Relaxed point defects in Cs2MgHg2S4 (Ibam)

Each is one defect in a periodic cell, named by the atoms that it adds and removes. Nearby atoms may have rearranged, and its site needn't be the most stable one. Unless it was free, the lattice is the bulk crystal's, which may come from another functional.

P in place of one S atom (Cs12Hg12Mg6PS23, charge -1), loosely relaxed in r2SCAN+rVV10:
54
Lattice="0 11.3884 0 9.2774 5.6942 -7.2632 -9.2774 5.6942 -7.2632" pbc="T T T"
S -1.411 9.98 -12.47
P 1.305 12.801 -12.444
S 1.753 18.531 -12.401
S -1.764 15.658 -12.29
Hg 0.408 14.709 -11.134
Hg 3.162 12.82 -10.973
Hg -2.984 13.498 -10.953
Hg 3.038 9.47 -10.879
Hg -3.113 9.657 -10.868
Mg -0.057 11.285 -10.89
Mg -3.124 17.108 -10.894
Mg 3.057 17.089 -10.875
Hg -0.01 18.565 -10.812
S 4.949 12.842 -9.373
S -4.446 15.683 -9.373
S 4.414 18.523 -9.376
S -1.885 18.59 -9.375
S 1.274 9.904 -9.33
S -4.906 9.973 -9.346
S -1.374 12.685 -9.331
S 1.544 15.991 -9.332
Cs 1.67 12.928 -7.412
Cs -1.42 15.66 -7.418
Cs -4.744 7.169 -7.258
Cs -7.829 10.002 -7.316
Cs 4.53 9.98 -7.278
Cs -4.464 12.847 -7.304
Cs -7.617 15.644 -7.264
Cs 4.718 15.682 -7.251
Cs 7.608 7.176 -7.235
Cs -1.66 9.951 -7.196
Cs 7.835 12.805 -7.192
Cs 1.46 7.199 -7.145
S -1.775 7.062 -5.173
S -4.856 10.064 -5.156
S 1.294 10.057 -5.179
S 4.833 12.799 -5.185
S -4.426 4.249 -5.117
S 1.834 4.279 -5.142
S 4.4 7.207 -5.115
S -1.272 12.894 -5.142
Hg 0.015 3.922 -3.663
Hg 3.069 9.555 -3.667
Hg 3.061 13.156 -3.659
Mg -3.072 5.666 -3.621
Mg 3.133 5.731 -3.624
Hg -0.043 7.496 -3.607
Hg -3.143 9.6 -3.59
Mg -0.003 11.425 -3.621
Hg -3.087 13.158 -3.643
S -1.739 4.279 -2.105
S 1.79 7.173 -2.132
S -1.299 9.942 -2.126
S 1.311 12.822 -2.094

P in place of one S atom (Cs12Hg12Mg6PS23, charge +1), loosely relaxed in r2SCAN+rVV10:
54
Lattice="0 11.3884 0 9.2774 5.6942 -7.2632 -9.2774 5.6942 -7.2632" pbc="T T T"
S -1.698 15.711 -12.487
S -1.191 9.898 -12.385
P 2.229 12.093 -12.388
S 1.859 18.57 -12.4
Hg -3.042 9.639 -10.921
Mg 0.283 11.198 -10.872
Hg -2.995 13.093 -10.938
Mg -3.059 17.069 -10.919
Mg 3.126 17.064 -10.945
Hg 0.013 18.959 -10.913
Hg -0.043 15.457 -10.827
Hg 2.911 13.609 -10.656
Hg 3.133 9.029 -10.616
S -1.043 12.897 -9.613
S -4.815 10.064 -9.405
S -4.325 15.601 -9.402
S 1.827 15.678 -9.366
S -1.702 18.397 -9.369
S 4.427 18.491 -9.382
S 1.3 9.836 -9.16
S 4.905 13.023 -9.196
Cs -4.585 7.247 -7.502
Cs -7.752 15.537 -7.542
Cs -1.668 9.971 -7.328
Cs 7.843 12.798 -7.336
Cs -4.561 12.893 -7.266
Cs 1.394 7.089 -7.186
Cs 7.661 7.16 -7.229
Cs -7.753 9.862 -7.19
Cs 4.521 10.02 -7.231
Cs 1.684 12.78 -7.216
Cs -1.431 15.611 -7.228
Cs 4.779 15.698 -7.16
S -1.349 12.764 -5.261
S -1.913 7.15 -5.15
S -4.845 10.033 -5.21
S 1.742 4.246 -5.124
S 4.418 7.165 -5.119
S 1.29 9.89 -5.079
S 4.891 12.862 -5.082
S -5.366 5.032 -5.019
Hg -0.11 3.998 -3.661
Mg 3.076 5.696 -3.659
Hg -0.074 7.459 -3.661
Mg -0.033 11.393 -3.666
Mg -3.371 5.917 -3.592
Hg -3.155 9.457 -3.6
Hg 3.144 9.578 -3.639
Hg -3.019 12.967 -3.623
Hg 3.045 13.186 -3.636
S -2.093 4.187 -2.374
S 1.213 12.9 -2.165
S 1.686 6.997 -2.127
S -1.381 10.065 -2.11

P in place of one S atom (Cs12Hg12Mg6PS23, charge +3), loosely relaxed in r2SCAN+rVV10:
54
Lattice="0 11.3884 0 9.2774 5.6942 -7.2632 -9.2774 5.6942 -7.2632" pbc="T T T"
S -1.703 15.735 -12.503
S 1.851 18.622 -12.442
S -1.026 10.013 -12.319
Hg 3.275 14.196 -11.855
Hg -3 9.71 -10.991
P 2.853 12.036 -10.967
Mg -3.057 17.12 -10.96
Hg -0.027 18.902 -10.959
Hg -2.999 13.139 -10.95
Hg 0.001 15.478 -10.905
Mg 3.105 17.211 -10.904
Hg 2.937 8.882 -10.564
Mg 0.168 11.193 -10.546
S 1.933 15.578 -9.555
S -4.788 10.026 -9.451
S -1.112 12.971 -9.51
S -4.328 15.653 -9.467
S 4.205 12.492 -9.417
S -1.687 18.396 -9.374
S 4.441 18.551 -9.337
S 1.302 9.791 -8.983
Cs -4.594 7.16 -7.623
Cs -4.499 12.982 -7.474
Cs -1.657 9.947 -7.376
Cs -7.938 10.076 -7.424
Cs -7.726 15.652 -7.428
Cs 7.785 12.897 -7.3
Cs 4.667 15.598 -7.338
Cs 1.423 7.02 -7.176
Cs 7.583 7.158 -7.217
Cs 1.561 12.785 -7.151
Cs -1.405 15.671 -7.244
Cs 4.452 9.935 -7.064
S -4.716 10.403 -5.33
S 4.481 7.048 -5.18
S -1.362 12.786 -5.189
S 1.74 4.238 -5.101
S 4.937 12.955 -5.132
S -2.05 7.275 -5.006
S 1.207 9.86 -5.031
S -5.288 4.973 -4.887
Hg -2.963 9.695 -3.796
Mg 3.102 5.712 -3.664
Hg -0.062 7.536 -3.669
Hg 3.091 13.304 -3.656
Hg -0.089 4.008 -3.627
Hg 3.066 9.622 -3.586
Mg -0.002 11.436 -3.592
Hg -3.011 13.106 -3.563
Mg -3.274 5.786 -3.537
S -1.985 4.244 -2.216
S 1.727 7.109 -2.165
S -1.428 10.079 -2.054
S 1.297 12.903 -2.12

P in place of one S atom (Cs12Hg12Mg6PS23, charge +2, atomic moments summing to 0.5 μB), loosely relaxed in r2SCAN+rVV10:
54
Lattice="0 11.3884 0 9.2774 5.6942 -7.2632 -9.2774 5.6942 -7.2632" pbc="T T T"
S -1.22 10.009 -12.464
S -1.78 15.747 -12.476
S 1.829 18.556 -12.412
Hg 1.812 13.36 -12.04
Hg -3.073 9.573 -10.977
Hg -3.097 13.177 -10.939
Hg -0.069 15.449 -10.88
Mg 3.039 16.937 -10.93
Mg -3.135 17.111 -10.927
Hg -0.049 18.848 -10.942
Hg 2.909 8.845 -10.668
Mg -0.104 11.249 -10.734
P 3.548 12.102 -10.303
S -1.265 12.923 -9.455
S 4.385 18.476 -9.459
S -4.841 10.048 -9.444
S 5.148 13.002 -9.382
S -4.362 15.668 -9.352
S -1.823 18.561 -9.431
S 1.714 15.69 -9.345
S 1.205 9.924 -9.247
Cs -7.886 10.091 -7.479
Cs -4.641 7.219 -7.422
Cs -1.687 10.002 -7.293
Cs 4.518 10.025 -7.28
Cs -4.51 12.829 -7.301
Cs 1.65 12.851 -7.285
Cs 7.945 12.895 -7.281
Cs -7.637 15.733 -7.297
Cs -1.382 15.725 -7.318
Cs 1.406 7.164 -7.227
Cs 7.659 7.174 -7.226
Cs 4.734 15.741 -7.232
S -5.068 9.846 -5.254
S 1.809 4.295 -5.168
S -1.747 7.197 -5.214
S 4.394 7.214 -5.198
S -1.324 12.894 -5.213
S 4.893 12.92 -5.16
S 1.314 9.987 -5.124
S -4.957 5.062 -4.535
Hg -3.218 9.572 -3.774
Hg 0.021 3.934 -3.674
Mg 3.093 5.78 -3.67
Hg 0.047 7.693 -3.693
Mg -0.003 11.452 -3.668
Hg 3.077 13.255 -3.654
Mg -2.785 5.819 -3.563
Hg 3.111 9.666 -3.599
Hg -3.029 13.029 -3.621
S -1.787 4.179 -2.152
S -1.453 10.067 -2.236
S 1.792 7.224 -2.132
S 1.293 12.859 -2.124

P in place of one S atom (Cs32Hg32Mg16PS63, atomic moments summing to 0.5 μB), relaxed in r2SCAN+rVV10:
144
Lattice="-12.3699 11.3884 0 12.3699 11.3884 0 0 11.3884 -14.5264" pbc="T T T"
Cs -7.606 18.541 -14.51
Cs -4.537 21.338 -14.514
Cs -10.711 21.357 -14.506
S -1.79 15.646 -12.426
S 4.45 15.712 -12.448
S -4.391 18.504 -12.416
S 1.791 18.524 -12.427
S 7.976 18.525 -12.395
S 11.054 21.32 -12.397
S -7.518 21.365 -12.404
S -1.291 21.352 -12.429
S 4.878 21.351 -12.417
S -4.865 24.192 -12.424
S 1.305 24.213 -12.418
S 7.486 24.21 -12.415
S -1.79 27.034 -12.411
S 4.394 27.04 -12.418
S 1.78 29.901 -12.415
P 1.252 12.971 -12.327
Hg 0.038 15.259 -10.957
Hg -3.106 13.143 -10.875
Hg 3.115 13.122 -10.86
Hg -6.186 15.299 -10.899
Hg 6.186 15.286 -10.889
Mg -3.088 17.074 -10.89
Mg 3.114 17.082 -10.927
Mg 9.275 17.074 -10.884
Hg 0.01 18.846 -10.896
Hg -6.173 18.859 -10.891
Hg 6.177 18.853 -10.885
Hg 9.258 20.947 -10.884
Hg -9.284 20.967 -10.866
Hg -3.077 20.99 -10.912
Hg 3.096 21 -10.888
Mg -6.17 22.777 -10.885
Mg 0.007 22.775 -10.898
Mg 6.187 22.773 -10.893
Hg -3.089 24.558 -10.893
Hg 3.093 24.558 -10.896
Hg 0.002 26.675 -10.896
Mg 3.09 28.471 -10.899
Hg -0.005 30.239 -10.885
Mg -0.042 11.341 -10.825
S 4.953 12.824 -9.35
S -4.399 15.648 -9.374
S 7.981 15.636 -9.369
S 1.784 15.656 -9.4
S -7.972 18.519 -9.382
S -1.78 18.507 -9.377
S 4.381 18.517 -9.376
S 10.579 18.496 -9.359
S -4.865 21.312 -9.388
S 7.479 21.348 -9.358
S 1.306 21.351 -9.368
S -1.296 24.205 -9.376
S 4.884 24.212 -9.378
S 1.793 27.034 -9.379
S 1.294 9.902 -9.335
S -1.339 12.805 -9.33
Cs 4.534 9.956 -7.264
Cs 1.672 12.832 -7.28
Cs -7.611 15.651 -7.269
Cs -1.41 15.657 -7.265
Cs 4.76 15.65 -7.262
Cs 1.431 18.514 -7.258
Cs 7.602 18.514 -7.261
Cs -1.659 21.334 -7.263
Cs 4.524 21.34 -7.262
Cs -4.502 24.197 -7.265
Cs 1.671 24.216 -7.258
Cs -1.433 27.031 -7.266
Cs 1.434 7.107 -7.244
Cs -1.684 9.936 -7.242
Cs -4.534 12.82 -7.245
Cs -4.75 18.513 -7.245
S -1.796 7.122 -5.152
S 1.309 9.968 -5.154
S -1.302 12.833 -5.15
S -10.572 15.647 -5.152
S -4.383 15.651 -5.16
S 1.794 15.661 -5.161
S 7.971 15.652 -5.154
S -7.956 18.516 -5.174
S -1.776 18.51 -5.16
S -4.874 21.345 -5.15
S -4.896 9.947 -5.136
S -7.496 12.823 -5.144
S 4.883 12.831 -5.149
S 4.391 18.521 -5.15
S 1.303 21.339 -5.143
S -1.292 24.214 -5.144
Mg -9.262 17.095 -3.652
Hg -0.002 3.919 -3.646
Hg -0.002 7.498 -3.646
Hg -3.102 9.61 -3.62
Hg 3.092 9.612 -3.627
Mg -6.193 11.394 -3.624
Mg 0 11.395 -3.637
Mg 6.189 11.395 -3.638
Hg -9.282 13.172 -3.62
Hg -3.09 13.178 -3.631
Hg 3.092 13.171 -3.633
Hg 9.275 13.178 -3.641
Hg -6.174 15.308 -3.643
Hg 0.002 15.304 -3.648
Hg 6.175 15.306 -3.643
Mg -3.083 17.084 -3.64
Mg 3.092 17.089 -3.631
Mg 9.274 17.083 -3.633
Hg -6.18 18.876 -3.644
Hg 0.008 18.867 -3.636
Hg 6.185 18.866 -3.638
Hg -3.083 20.989 -3.635
Hg 3.094 20.995 -3.624
Mg 0.006 22.778 -3.622
S 1.816 7.176 -2.154
S -1.785 4.268 -2.121
S -4.4 7.132 -2.115
S -7.494 9.967 -2.1
S -1.303 9.962 -2.117
S 4.889 9.97 -2.12
S -11.059 12.811 -2.094
S -4.877 12.823 -2.113
S 1.3 12.832 -2.118
S 7.488 12.829 -2.12
S -7.961 15.663 -2.128
S -1.779 15.654 -2.12
S 4.396 15.66 -2.112
S -4.387 18.524 -2.128
S 1.791 18.528 -2.108
S -1.296 21.336 -2.114
Cs 1.449 4.315 -0.124
Cs -1.445 7.138 -0.015
Cs 4.77 7.169 -0.049
Cs 1.672 9.976 -0.009
Cs 7.843 9.952 -0.005
Cs -7.807 12.841 -0.006
Cs -1.667 12.826 0
Cs 4.515 12.821 -0.004
Cs 10.666 12.82 -0.015
Cs -4.729 15.653 -0.009
Cs 1.426 15.651 -0.002
Cs 7.599 15.652 -0.009
Cs -1.424 18.515 0
